Relaxed point defects in Y2NiIn8 (P4/mmm)

Each is one defect in a periodic cell, named by the atoms that it adds and removes. Nearby atoms may have rearranged, and its site needn't be the most stable one. Unless it was free, the lattice is the bulk crystal's, which may come from another functional.

One interstitial H atom (HIn32Ni4Y8), relaxed in r2SCAN with the lattice free:
45
Lattice="9.2286 -0.0136 -0.0055 -0.0136 9.2286 -0.0055 4.6005 4.6006 12.0096" pbc="T T T"
Ni 9.205 9.202 0.051
In 4.608 2.291 1.436
In 9.082 2.449 1.444
In 2.294 4.605 1.436
In 6.867 4.634 1.438
In 9.177 6.839 1.437
In 4.637 6.864 1.438
In 2.452 9.079 1.444
In 6.842 9.174 1.437
H 9.7 9.697 1.438
In 2.287 2.284 3.647
Y 9.211 9.208 3.626
In 6.891 2.282 3.68
Y 4.587 4.584 3.71
Y 9.211 4.591 3.719
In 2.286 6.888 3.68
In 6.902 6.899 3.698
Y 4.595 9.208 3.719
In 6.901 4.586 6.011
In 11.519 4.571 6.011
In 4.589 6.898 6.011
In 9.217 6.908 5.993
In 6.911 9.213 5.993
In 11.502 9.201 5.987
In 4.574 11.516 6.011
In 9.204 11.499 5.987
Y 4.601 4.598 8.325
Y 9.21 4.586 8.305
In 6.905 6.902 8.315
In 11.517 6.89 8.32
Y 4.59 9.207 8.305
Y 9.208 9.204 8.305
In 6.893 11.514 8.32
In 11.508 11.505 8.328
In 9.207 6.891 10.541
In 6.894 9.204 10.541
In 11.506 9.19 10.539
In 9.193 11.503 10.539
In 6.9 4.604 10.557
In 11.526 4.591 10.55
In 4.607 6.897 10.557
In 4.594 11.523 10.55
Ni 9.227 4.575 11.956
Ni 4.578 9.224 11.956
Ni 9.19 9.187 11.976
